Relaxed structures: Pnnm Ti2Se(100) on I4/mmm TiAl3(101)

3 cells of Ti2Se(100) on 8 of TiAl3(101), with [001] along [11-1]; the film is strained by +0.4% and −4.5% in the plane and +1.7% along its normal. The learned potential PET-MAD placed the film on the substrate, for up to three pairs of terminations. DFT then relaxed up to 6 Å on each side of the interface, with the rest of the substrate held and the rest of the film rigid, and the same atoms of each slab alone.

The interface (96 Al, 36 Se and 104 Ti atoms), relaxed in r2SCAN+rVV10:
236
Lattice="-3.8156 9.3611 0 -13.3547 -4.6806 0 0 0 38.4" pbc="T T F"
Al -11.45 -1.14 6.615
Al -7.635 -1.14 6.615
Al -3.819 -1.14 6.615
Al -13.358 3.541 6.615
Al -9.543 3.541 6.615
Al -5.727 3.541 6.615
Al -1.911 3.541 6.615
Al -3.819 8.221 6.615
Al -13.358 -2.82 7.358
Al -9.542 -2.82 7.358
Al -15.265 1.861 7.358
Al -11.45 1.861 7.358
Al -7.634 1.861 7.358
Al -3.818 1.861 7.358
Al -9.542 6.541 7.358
Al -5.726 6.541 7.358
Ti -13.357 0.008 8.195
Ti -9.541 0.008 8.195
Ti -5.726 0.008 8.195
Ti -1.91 0.008 8.195
Ti -15.265 4.689 8.195
Ti -11.449 4.689 8.195
Ti -7.633 4.689 8.195
Ti -3.818 4.689 8.195
Al -11.449 -1.953 9.124
Al -7.634 -1.953 9.124
Al -13.357 2.728 9.124
Al -9.542 2.728 9.124
Al -5.726 2.728 9.124
Al -1.91 2.728 9.124
Al -7.634 7.408 9.124
Al -3.818 7.408 9.124
Al -13.356 -3.905 9.965
Al -15.264 0.776 9.965
Al -11.448 0.776 9.965
Al -7.633 0.776 9.965
Al -3.817 0.776 9.965
Al -13.356 5.457 9.965
Al -9.541 5.457 9.965
Al -5.725 5.457 9.965
Al -13.357 -1.157 10.827
Al -9.542 -1.157 10.827
Al -5.726 -1.157 10.827
Al -15.265 3.524 10.827
Al -11.45 3.524 10.827
Al -7.634 3.524 10.827
Al -3.818 3.524 10.827
Al -5.726 8.204 10.827
Ti -11.447 -3.11 11.69
Ti -13.355 1.57 11.69
Ti -9.539 1.57 11.69
Ti -5.723 1.57 11.69
Ti -1.908 1.57 11.69
Ti -11.447 6.251 11.69
Ti -7.631 6.251 11.69
Ti -3.816 6.251 11.69
Al -11.447 -0.381 12.561
Al -7.631 -0.381 12.561
Al -3.816 -0.381 12.561
Al -13.355 4.299 12.561
Al -9.539 4.299 12.561
Al -5.723 4.299 12.561
Al -1.908 4.299 12.561
Al -3.816 8.98 12.561
Al -13.355 -2.333 13.432
Al -9.539 -2.333 13.432
Al -15.262 2.348 13.432
Al -11.447 2.348 13.432
Al -7.631 2.348 13.432
Al -3.816 2.348 13.432
Al -9.539 7.028 13.432
Al -5.723 7.028 13.432
Al -13.369 0.38 14.295
Al -9.53 0.419 14.278
Al -5.732 0.411 14.31
Al -1.904 0.395 14.275
Al -15.241 5.068 14.317
Al -11.462 5.073 14.3
Al -7.603 5.098 14.269
Al -3.803 5.078 14.315
Ti -9.552 3.138 15.143
Ti -11.447 -1.557 15.181
Ti -7.639 -1.538 15.152
Ti -13.363 3.119 15.191
Ti -5.709 3.139 15.175
Ti -1.897 3.108 15.185
Ti -7.64 7.814 15.179
Ti -3.777 7.796 15.179
Al -13.355 -3.549 16.011
Al -11.509 1.159 16.019
Al -3.802 1.18 16.036
Al -9.532 5.858 15.981
Al -15.238 1.149 16.073
Al -7.64 1.258 16.096
Al -13.354 5.879 16.067
Al -5.675 5.887 16.086
Al -9.539 -0.587 16.81
Al -7.63 4.079 16.788
Al -5.694 8.626 16.823
Al -5.756 -0.745 16.896
Al -11.449 3.92 16.902
Al -3.792 3.907 16.93
Al -13.367 -0.838 16.96
Al -15.228 3.871 17.004
Al -11.504 -2.823 17.737
Al -9.724 1.99 17.736
Al -11.345 6.626 17.682
Al -5.673 1.912 17.843
Al -1.831 1.876 17.84
Al -13.314 1.982 17.789
Al -7.689 6.632 17.801
Al -3.689 6.606 17.888
Ti -3.788 -0.054 18.548
Ti -11.491 -0.102 18.73
Ti -9.546 4.688 18.7
Ti -5.666 4.703 18.713
Ti -3.844 9.297 18.697
Ti -7.64 0.086 18.754
Ti -1.943 4.528 18.762
Ti -13.237 4.707 18.79
Al -9.514 -1.899 19.033
Al -7.742 2.847 19.032
Al -5.729 7.564 19.243
Al -3.761 2.641 19.416
Al -5.863 -1.965 19.543
Al -13.152 -2.148 19.6
Al -15.232 2.998 19.743
Al -13.478 1.018 20.169
Se -11.187 3.302 20.543
Ti -7.526 6.133 20.59
Se -9.763 0.139 20.659
Ti -4.988 0.172 20.832
Ti -1.813 1.048 20.815
Ti -6.076 2.957 20.883
Se -12.552 6.175 20.894
Ti -8.903 2.349 21.414
Ti -4.213 7.313 21.393
Ti -12.463 -4.303 21.546
Ti -7.597 -0.95 21.513
Ti -3.108 4.326 21.483
Ti -10.174 5.405 21.529
Ti -10.818 -1.953 21.79
Ti -13.37 4.007 21.78
Ti -13.707 -1.105 21.918
Ti -11.758 1.17 21.988
Se -5.487 5.176 21.989
Se -6.716 8.329 21.975
Ti -14.979 1.728 22.159
Se -4.079 2.079 22.185
Ti -7.893 4.357 22.735
Ti -9.104 7.476 22.665
Ti -6.578 1.225 22.767
Ti -9.407 0.221 23.334
Ti -10.685 3.367 23.317
Ti -12.019 6.447 23.408
Se -14.515 5.554 23.589
Se -11.882 -0.676 23.716
Se -13.144 2.445 23.76
Ti -4.893 8.957 23.799
Ti -2.32 2.715 23.88
Ti -3.66 5.82 23.885
Ti -6.425 6.645 23.928
Ti -3.854 0.376 24.022
Ti -5.165 3.542 24.012
Ti -13.016 -2.863 24.267
Ti -14.269 0.234 24.348
Ti -15.614 3.418 24.277
Ti -7.084 -0.738 24.748
Ti -9.643 5.503 24.733
Ti -8.354 2.388 24.765
Ti -10.109 -1.847 25.148
Ti -11.361 1.284 25.192
Se -5.961 1.453 25.216
Ti -12.674 4.439 25.157
Se -7.242 4.587 25.199
Se -8.508 7.674 25.183
Se -1.805 1.1 25.793
Se -3.073 4.231 25.831
Se -4.357 7.36 25.808
Se -9.159 0.305 26.009
Se -10.443 3.439 26.006
Se -11.709 6.557 26.025
Ti -4.035 2.08 26.635
Ti -5.307 5.2 26.635
Ti -6.579 8.32 26.635
Se -12.014 -2.451 26.658
Se -13.286 0.669 26.658
Se -14.557 3.79 26.658
Ti -14.395 -1.523 27.198
Ti -15.666 1.598 27.198
Ti -16.938 4.718 27.198
Ti -6.985 1.04 27.483
Ti -8.257 4.16 27.483
Ti -9.529 7.281 27.483
Ti -11.21 -0.367 27.836
Ti -12.482 2.753 27.836
Ti -13.754 5.874 27.836
Ti -8.402 -1.198 27.88
Ti -9.674 1.923 27.88
Ti -10.946 5.043 27.88
Se -4.567 0.102 28.055
Se -5.839 3.222 28.055
Se -7.111 6.343 28.055
Ti -2.136 0.957 28.578
Ti -3.408 4.077 28.578
Ti -4.68 7.198 28.578
Ti -12.617 -2.672 29.196
Ti -13.889 0.449 29.196
Ti -15.161 3.569 29.196
Se -10.114 -1.765 29.793
Ti -6.334 -0.479 29.765
Se -11.386 1.356 29.793
Ti -7.606 2.642 29.765
Se -12.657 4.476 29.793
Ti -8.878 5.762 29.765
Ti -4.743 1.821 29.898
Ti -6.015 4.941 29.898
Ti -7.287 8.062 29.898
Ti -7.71 -2.691 30.152
Ti -8.982 0.429 30.152
Ti -10.254 3.55 30.152
Ti -1.684 2.912 30.517
Ti -2.956 6.033 30.517
Ti -4.228 9.153 30.517
Ti -12.137 -0.71 30.923
Ti -13.409 2.411 30.923
Ti -14.68 5.531 30.923
Se -2.802 0.735 31.221
Se -4.074 3.856 31.221
Se -5.346 6.976 31.221
Se -6.806 1.142 31.552
Se -8.078 4.263 31.552
Se -9.35 7.383 31.552
Se -12.999 -2.841 31.894
Se -14.271 0.279 31.894
Se -15.542 3.4 31.894

The strained slab of Pnnm Ti2Se(100) alone (36 Se and 72 Ti atoms), relaxed in r2SCAN+rVV10:
108
Lattice="-3.8156 9.3611 0 -13.3547 -4.6806 0 0 0 25.6" pbc="T T F"
Se -9.915 0.044 7.118
Se -11.187 3.164 7.118
Se -12.459 6.285 7.118
Ti -4.914 -0.033 7.443
Ti -6.186 3.088 7.443
Ti -7.457 6.208 7.443
Ti -7.611 -0.891 7.975
Ti -8.883 2.229 7.975
Ti -10.154 5.349 7.975
Ti -1.575 1.228 8.255
Ti -2.847 4.348 8.254
Ti -4.119 7.468 8.254
Ti -10.642 -2.033 8.431
Ti -13.554 -1.237 8.38
Ti -11.914 1.087 8.431
Ti -14.826 1.884 8.379
Ti -13.185 4.208 8.431
Ti -16.097 5.002 8.379
Se -4.062 2.105 8.52
Se -5.334 5.225 8.52
Se -6.606 8.346 8.52
Ti -6.525 1.246 9.201
Ti -7.797 4.367 9.201
Ti -9.069 7.487 9.201
Ti -9.403 0.208 9.818
Ti -10.675 3.328 9.818
Ti -11.947 6.449 9.818
Se -11.866 -0.676 10.248
Se -13.138 2.444 10.248
Se -14.41 5.564 10.248
Ti -2.336 2.71 10.449
Ti -3.608 5.831 10.449
Ti -4.88 8.951 10.449
Ti -3.873 0.402 10.495
Ti -5.144 3.522 10.495
Ti -6.416 6.643 10.495
Ti -13.001 -2.859 10.773
Ti -14.273 0.262 10.773
Ti -15.545 3.382 10.773
Ti -7.069 -0.735 11.216
Ti -8.341 2.385 11.216
Ti -9.612 5.506 11.216
Ti -10.085 -1.829 11.704
Ti -11.357 1.292 11.704
Se -5.951 1.449 11.697
Ti -12.629 4.412 11.704
Se -7.223 4.57 11.697
Se -8.495 7.69 11.697
Se -1.786 1.111 12.368
Se -3.058 4.231 12.368
Se -4.33 7.351 12.368
Se -9.134 0.319 12.504
Se -10.406 3.44 12.504
Se -11.678 6.56 12.504
Ti -4.024 2.079 13.148
Ti -5.295 5.199 13.148
Ti -6.567 8.319 13.148
Se -12.002 -2.452 13.172
Se -13.274 0.668 13.172
Se -14.546 3.789 13.172
Ti -14.383 -1.524 13.711
Ti -15.655 1.597 13.711
Ti -16.927 4.717 13.711
Ti -6.974 1.039 13.997
Ti -8.246 4.159 13.997
Ti -9.518 7.28 13.997
Ti -11.199 -0.368 14.349
Ti -12.47 2.752 14.349
Ti -13.742 5.873 14.349
Ti -8.391 -1.199 14.394
Ti -9.663 1.922 14.394
Ti -10.935 5.042 14.394
Se -4.555 0.101 14.569
Se -5.827 3.221 14.569
Se -7.099 6.342 14.569
Ti -2.125 0.956 15.091
Ti -3.396 4.076 15.091
Ti -4.668 7.197 15.091
Ti -12.606 -2.673 15.71
Ti -13.877 0.448 15.71
Ti -15.149 3.568 15.71
Se -10.102 -1.766 16.306
Ti -6.323 -0.48 16.278
Se -11.374 1.355 16.306
Ti -7.595 2.641 16.278
Se -12.646 4.475 16.306
Ti -8.867 5.761 16.278
Ti -4.732 1.82 16.411
Ti -6.004 4.94 16.411
Ti -7.276 8.06 16.411
Ti -7.699 -2.692 16.666
Ti -8.971 0.428 16.666
Ti -10.243 3.549 16.666
Ti -1.673 2.911 17.03
Ti -2.945 6.032 17.03
Ti -4.216 9.152 17.03
Ti -12.125 -0.711 17.436
Ti -13.397 2.41 17.436
Ti -14.669 5.53 17.436
Se -2.79 0.734 17.735
Se -4.062 3.855 17.735
Se -5.334 6.975 17.735
Se -6.795 1.141 18.066
Se -8.067 4.262 18.066
Se -9.339 7.382 18.066
Se -12.987 -2.842 18.408
Se -14.259 0.278 18.408
Se -15.531 3.399 18.408

The interface (96 Al, 36 Se and 104 Ti atoms), relaxed in r2SCAN+rVV10:
236
Lattice="-3.8156 9.3611 0 -13.3547 -4.6806 0 0 0 38.4" pbc="T T F"
Al -13.356 -4.346 6.567
Al -15.264 0.334 6.567
Al -11.448 0.334 6.567
Al -7.632 0.334 6.567
Al -3.817 0.334 6.567
Al -13.356 5.015 6.567
Al -9.54 5.015 6.567
Al -5.724 5.015 6.567
Ti -13.356 -1.523 7.357
Ti -9.541 -1.523 7.357
Ti -5.725 -1.523 7.357
Ti -15.264 3.157 7.357
Ti -11.449 3.157 7.357
Ti -7.633 3.157 7.357
Ti -3.817 3.157 7.357
Ti -5.725 7.838 7.357
Al -11.447 -3.459 8.178
Al -13.354 1.221 8.178
Al -9.539 1.221 8.178
Al -5.723 1.221 8.178
Al -1.907 1.221 8.178
Al -11.447 5.902 8.178
Al -7.631 5.902 8.178
Al -3.815 5.902 8.178
Al -11.447 -0.765 9.113
Al -7.631 -0.765 9.113
Al -3.816 -0.765 9.113
Al -13.355 3.916 9.113
Al -9.539 3.916 9.113
Al -5.723 3.916 9.113
Al -1.908 3.916 9.113
Al -3.816 8.596 9.113
Al -13.357 -2.712 9.951
Al -9.541 -2.712 9.951
Al -15.265 1.968 9.951
Al -11.449 1.968 9.951
Al -7.634 1.968 9.951
Al -3.818 1.968 9.951
Al -9.541 6.649 9.951
Al -5.726 6.649 9.951
Ti -13.355 0.017 10.831
Ti -9.539 0.017 10.831
Ti -5.724 0.017 10.831
Ti -1.908 0.017 10.831
Ti -15.263 4.698 10.831
Ti -11.447 4.698 10.831
Ti -7.631 4.698 10.831
Ti -3.816 4.698 10.831
Al -11.447 -1.937 11.688
Al -7.631 -1.937 11.688
Al -13.355 2.744 11.688
Al -9.539 2.744 11.688
Al -5.723 2.744 11.688
Al -1.908 2.744 11.688
Al -7.631 7.424 11.688
Al -3.816 7.424 11.688
Al -13.355 -3.888 12.56
Al -15.262 0.792 12.56
Al -11.447 0.792 12.56
Al -7.631 0.792 12.56
Al -3.816 0.792 12.56
Al -13.355 5.473 12.56
Al -9.539 5.473 12.56
Al -5.723 5.473 12.56
Al -13.355 -1.159 13.431
Al -9.539 -1.159 13.431
Al -5.723 -1.159 13.431
Al -15.262 3.522 13.431
Al -11.447 3.522 13.431
Al -7.631 3.522 13.431
Al -3.816 3.522 13.431
Al -5.723 8.202 13.431
Ti -11.413 -3.1 14.308
Ti -13.349 1.584 14.335
Ti -9.54 1.581 14.344
Ti -5.775 1.566 14.293
Ti -1.921 1.552 14.269
Ti -11.462 6.248 14.319
Ti -7.633 6.244 14.301
Ti -3.799 6.245 14.287
Al -5.707 4.295 15.15
Al -1.906 4.284 15.122
Al -3.774 8.943 15.129
Al -7.683 -0.388 15.168
Al -3.868 -0.397 15.173
Al -11.426 -0.341 15.192
Al -13.348 4.294 15.203
Al -9.565 4.313 15.233
Al -13.364 -2.378 15.914
Al -3.861 2.374 15.903
Al -5.678 6.981 16.025
Al -9.56 7.066 16.018
Al -9.51 -2.282 16.104
Al -15.275 2.376 16.068
Al -11.409 2.367 16.155
Al -7.659 2.393 16.15
Al -1.878 0.301 16.724
Al -5.888 0.363 16.859
Al -15.305 5.065 16.917
Al -7.568 5.087 16.876
Al -3.733 5.06 16.851
Al -13.488 0.369 16.953
Al -11.52 5.099 16.987
Al -9.471 0.405 17.06
Ti -11.6 -1.582 17.617
Ti -1.895 2.834 17.592
Ti -13.334 3.11 17.828
Ti -5.623 3.203 17.824
Ti -7.529 7.743 17.767
Ti -3.859 7.911 17.834
Ti -7.596 -1.557 18.015
Ti -9.534 3.188 18.064
Al -3.972 1.138 18.236
Al -9.57 5.956 18.426
Al -9.731 -3.398 18.706
Al -11.533 0.953 18.688
Al -5.413 5.87 18.694
Al -15.532 1.457 18.829
Al -13.092 -3.492 19.046
Al -6.802 1.326 19.234
Al -1.97 -0.003 19.332
Al -3.445 3.826 19.358
Al -13.971 -0.717 19.515
Al -7.618 4.822 19.539
Al -5.393 -0.984 19.708
Al -15.024 3.97 19.748
Al -11.578 -1.597 20.141
Al -13.413 1.792 20.288
Se -10.68 3.89 20.528
Se -8.181 -2.292 20.613
Se -9.405 0.843 20.735
Ti -6.788 7.193 20.702
Ti -4.268 1.126 20.83
Ti -5.549 3.934 20.871
Ti -3.953 8.35 21.153
Ti -9.661 6.127 21.312
Ti -8.306 2.986 21.42
Ti -7.151 -0.123 21.513
Ti -1.191 2.046 21.474
Ti -2.392 5.201 21.539
Ti -12.772 4.905 21.734
Ti -11.827 -3.616 21.911
Ti -13.062 -0.386 22.05
Ti -11.37 1.906 22.004
Ti -10.031 -1.16 22.125
Se -2.388 -0.132 22.145
Se -4.858 6.108 22.066
Se -3.541 3.01 22.208
Ti -14.663 2.879 22.267
Ti -4.806 -1.048 22.613
Ti -7.333 5.191 22.611
Ti -6.023 2.045 22.742
Ti -7.572 -2.137 23.332
Ti -10.144 4.163 23.271
Ti -8.885 1.062 23.375
Se -10.042 -3.008 23.744
Se -11.343 0.16 23.842
Se -12.618 3.3 23.755
Ti -0.525 0.409 23.896
Ti -1.777 3.563 23.975
Ti -4.618 4.402 24.048
Ti -3.131 6.677 23.961
Ti -5.905 7.493 23.996
Ti -3.322 1.269 24.077
Ti -12.469 -2.058 24.345
Ti -13.746 1.105 24.373
Ti -15.041 4.277 24.439
Ti -6.535 0.088 24.728
Ti -7.81 3.217 24.72
Ti -9.091 6.33 24.704
Ti -9.546 -1.016 25.237
Se -4.168 -0.841 25.193
Ti -10.838 2.149 25.236
Se -5.434 2.292 25.232
Ti -12.093 5.241 25.233
Se -6.714 5.413 25.187
Se -1.265 1.938 25.864
Se -2.535 5.074 25.877
Se -3.828 8.197 25.873
Se -7.326 -1.968 26.031
Se -8.611 1.152 26.032
Se -9.862 4.283 26.014
Se -11.477 -1.613 26.696
Ti -2.227 -0.203 26.672
Se -12.749 1.507 26.696
Ti -3.498 2.918 26.672
Se -14.021 4.628 26.696
Ti -4.77 6.038 26.672
Ti -12.586 -3.805 27.235
Ti -13.858 -0.685 27.235
Ti -15.13 2.436 27.235
Ti -5.177 -1.242 27.52
Ti -6.448 1.878 27.52
Ti -7.72 4.998 27.52
Ti -9.402 -2.65 27.873
Ti -7.866 -0.36 27.917
Ti -10.673 0.471 27.873
Ti -9.138 2.761 27.917
Ti -11.945 3.591 27.873
Ti -10.409 5.881 27.917
Se -4.03 0.94 28.093
Se -5.302 4.06 28.093
Se -6.574 7.181 28.093
Ti -1.599 1.795 28.615
Ti -2.871 4.915 28.615
Ti -4.143 8.036 28.615
Ti -12.08 -1.834 29.233
Ti -13.352 1.287 29.233
Ti -14.624 4.407 29.233
Se -9.577 -0.927 29.83
Ti -5.798 0.359 29.802
Se -10.849 2.194 29.83
Ti -7.069 3.48 29.802
Se -12.121 5.314 29.83
Ti -8.341 6.6 29.802
Ti -2.935 -0.462 29.935
Ti -4.207 2.659 29.935
Ti -5.478 5.779 29.935
Ti -7.174 -1.853 30.189
Ti -8.445 1.267 30.189
Ti -9.717 4.388 30.189
Ti -13.23 -4.051 30.554
Ti -14.502 -0.93 30.554
Ti -15.774 2.19 30.554
Ti -10.328 -2.992 30.96
Ti -11.6 0.128 30.96
Ti -12.872 3.249 30.96
Se -2.265 1.573 31.259
Se -3.537 4.694 31.259
Se -4.809 7.814 31.259
Se -4.998 -1.14 31.589
Se -6.27 1.98 31.589
Se -7.542 5.101 31.589
Se -12.462 -2.003 31.932
Se -13.734 1.117 31.932
Se -15.006 4.237 31.932

The interface (96 Al, 36 Se and 104 Ti atoms), relaxed in r2SCAN+rVV10:
236
Lattice="-3.8156 9.3611 0 -13.3547 -4.6806 0 0 0 40.32" pbc="T T F"
Al -11.45 -1.14 7.37
Al -7.635 -1.14 7.37
Al -3.819 -1.14 7.37
Al -13.358 3.541 7.37
Al -9.543 3.541 7.37
Al -5.727 3.541 7.37
Al -1.911 3.541 7.37
Al -3.819 8.221 7.37
Al -13.358 -2.82 8.113
Al -9.542 -2.82 8.113
Al -15.265 1.861 8.113
Al -11.45 1.861 8.113
Al -7.634 1.861 8.113
Al -3.818 1.861 8.113
Al -9.542 6.541 8.113
Al -5.726 6.541 8.113
Ti -13.357 0.008 8.949
Ti -9.541 0.008 8.949
Ti -5.726 0.008 8.949
Ti -1.91 0.008 8.949
Ti -15.265 4.689 8.949
Ti -11.449 4.689 8.949
Ti -7.633 4.689 8.949
Ti -3.818 4.689 8.949
Al -11.449 -1.953 9.878
Al -7.634 -1.953 9.878
Al -13.357 2.728 9.878
Al -9.542 2.728 9.878
Al -5.726 2.728 9.878
Al -1.91 2.728 9.878
Al -7.634 7.408 9.878
Al -3.818 7.408 9.878
Al -13.356 -3.905 10.719
Al -15.264 0.776 10.719
Al -11.448 0.776 10.719
Al -7.633 0.776 10.719
Al -3.817 0.776 10.719
Al -13.356 5.457 10.719
Al -9.541 5.457 10.719
Al -5.725 5.457 10.719
Al -13.357 -1.157 11.581
Al -9.542 -1.157 11.581
Al -5.726 -1.157 11.581
Al -15.265 3.524 11.581
Al -11.45 3.524 11.581
Al -7.634 3.524 11.581
Al -3.818 3.524 11.581
Al -5.726 8.204 11.581
Ti -11.447 -3.11 12.444
Ti -13.355 1.57 12.444
Ti -9.539 1.57 12.444
Ti -5.723 1.57 12.444
Ti -1.908 1.57 12.444
Ti -11.447 6.251 12.444
Ti -7.631 6.251 12.444
Ti -3.816 6.251 12.444
Al -11.447 -0.381 13.315
Al -7.631 -0.381 13.315
Al -3.816 -0.381 13.315
Al -13.355 4.299 13.315
Al -9.539 4.299 13.315
Al -5.723 4.299 13.315
Al -1.908 4.299 13.315
Al -3.816 8.98 13.315
Al -13.355 -2.333 14.187
Al -9.539 -2.333 14.187
Al -15.262 2.348 14.187
Al -11.447 2.348 14.187
Al -7.631 2.348 14.187
Al -3.816 2.348 14.187
Al -9.539 7.028 14.187
Al -5.723 7.028 14.187
Al -7.65 5.099 15.039
Al -3.792 5.093 15.015
Al -13.341 0.39 15.053
Al -9.537 0.395 15.083
Al -5.752 0.412 15.056
Al -1.873 0.39 15.052
Al -15.257 5.067 15.062
Al -11.451 5.069 15.084
Ti -7.674 -1.543 15.948
Ti -1.863 3.123 15.934
Ti -5.709 3.162 15.871
Ti -7.622 7.827 15.914
Ti -3.774 7.823 15.944
Ti -11.447 -1.56 15.955
Ti -13.346 3.126 15.95
Ti -9.59 3.132 15.995
Al -3.776 1.16 16.719
Al -5.676 5.89 16.737
Al -13.314 -3.526 16.827
Al -15.221 1.185 16.763
Al -11.475 1.168 16.783
Al -13.389 5.85 16.801
Al -9.608 5.88 16.837
Al -7.691 1.216 16.864
Al -5.754 -0.734 17.593
Al -7.616 4.027 17.555
Al -3.745 3.973 17.571
Al -13.305 -0.809 17.744
Al -5.685 8.601 17.712
Al -9.605 -0.717 17.793
Al -11.537 3.918 17.842
Al -15.21 3.955 17.799
Al -5.597 2.03 18.345
Al -7.578 6.635 18.437
Al -11.421 -2.699 18.544
Al -7.84 -2.698 18.53
Al -13.376 1.943 18.519
Al -1.877 1.892 18.504
Al -3.704 6.685 18.498
Al -9.77 1.91 18.661
Ti -5.681 4.672 19.29
Ti -3.971 -0.023 19.36
Ti -15.147 0.051 19.402
Ti -7.522 0.014 19.543
Ti -9.467 4.569 19.501
Ti -17.105 4.663 19.703
Al -7.563 2.635 19.808
Ti -13.359 4.812 19.827
Ti -11.588 -0.133 19.861
Al -3.645 2.93 20.046
Al -9.677 7.206 19.97
Al -5.63 7.385 20.196
Al -13.76 -1.96 20.524
Al -15.144 2.798 20.468
Al -12.017 2.465 20.633
Ti -3.741 5.604 20.977
Al -11.458 -2.842 21.073
Ti -2.309 0.738 21.183
Se -5.843 1.019 21.313
Se -7.022 4.53 21.423
Se -7.918 7.805 21.538
Se -8.986 -0.049 21.721
Se -9.953 3.273 21.824
Se -11.552 6.155 21.769
Ti -4.958 3.169 22.217
Ti -1.994 4.077 22.549
Ti -6.638 -1.011 22.568
Ti -7.823 2.108 22.607
Ti -9.114 5.545 22.557
Ti -13.843 1.8 22.782
Ti -14.91 4.63 22.849
Ti -3.282 7.463 22.806
Ti -13.79 -3.505 22.862
Ti -12.598 -1.086 22.85
Ti -10.924 1.159 22.927
Ti -9.702 -2.141 22.985
Ti -12.136 4.087 23.029
Se -3.029 1.943 23.393
Se -4.343 5.237 23.435
Se -5.553 8.385 23.449
Ti -5.457 1.093 23.906
Ti -6.763 4.363 23.927
Ti -7.953 7.584 23.953
Ti -8.365 0.154 24.461
Ti -9.612 3.324 24.485
Ti -10.931 6.406 24.488
Se -10.837 -0.697 24.785
Se -12.089 2.384 24.856
Se -13.391 5.492 24.852
Ti -1.222 2.696 25.143
Ti -2.487 5.775 25.137
Ti -4.03 3.467 25.247
Ti -3.721 8.916 25.187
Ti -5.299 6.634 25.327
Ti -13.199 0.237 25.438
Ti -2.74 0.384 25.381
Ti -14.442 3.292 25.437
Ti -11.921 -2.878 25.455
Ti -5.998 -0.778 25.884
Ti -7.278 2.332 25.898
Ti -8.522 5.462 25.876
Ti -9.024 -1.865 26.297
Ti -10.276 1.252 26.319
Ti -11.546 4.374 26.319
Se -4.916 1.407 26.416
Se -6.166 4.51 26.411
Se -7.448 7.637 26.442
Se -0.718 1.06 27.058
Se -1.99 4.181 27.058
Se -3.262 7.301 27.058
Se -8.033 0.28 27.182
Se -9.305 3.4 27.182
Se -10.577 6.521 27.182
Se -10.914 -2.487 27.845
Se -12.186 0.633 27.845
Ti -2.943 2.028 27.796
Se -13.458 3.753 27.845
Ti -4.215 5.149 27.796
Ti -5.487 8.269 27.796
Ti -13.293 -1.564 28.372
Ti -14.565 1.556 28.372
Ti -15.836 4.676 28.372
Ti -5.886 0.985 28.75
Ti -7.158 4.105 28.75
Ti -8.43 7.226 28.75
Ti -7.284 -1.23 29.038
Ti -10.113 -0.4 29.028
Ti -8.555 1.89 29.038
Ti -11.385 2.72 29.028
Ti -9.827 5.011 29.038
Ti -12.657 5.841 29.028
Se -3.493 0.042 29.217
Se -4.765 3.162 29.217
Se -6.037 6.283 29.217
Ti -1.043 0.912 29.752
Ti -2.315 4.032 29.752
Ti -3.587 7.152 29.752
Ti -11.508 -2.704 30.372
Ti -12.78 0.416 30.372
Ti -14.052 3.536 30.372
Se -8.975 -1.774 30.988
Se -10.247 1.346 30.988
Ti -3.527 1.806 30.968
Se -11.519 4.466 30.988
Ti -4.799 4.926 30.968
Ti -6.071 8.047 30.968
Ti -5.12 -0.469 31.15
Ti -7.769 0.443 31.185
Ti -6.392 2.651 31.15
Ti -9.041 3.564 31.185
Ti -7.664 5.772 31.15
Ti -10.313 6.684 31.185
Ti -13.927 -1.804 31.698
Ti -15.199 1.316 31.698
Ti -16.471 4.437 31.698
Ti -11.025 -0.735 32.081
Ti -12.296 2.385 32.081
Ti -13.568 5.505 32.081
Se -1.706 0.68 32.397
Se -2.978 3.801 32.397
Se -4.25 6.921 32.397
Se -11.895 -2.871 33.061
Se -13.167 0.249 33.061
Se -14.439 3.37 33.061
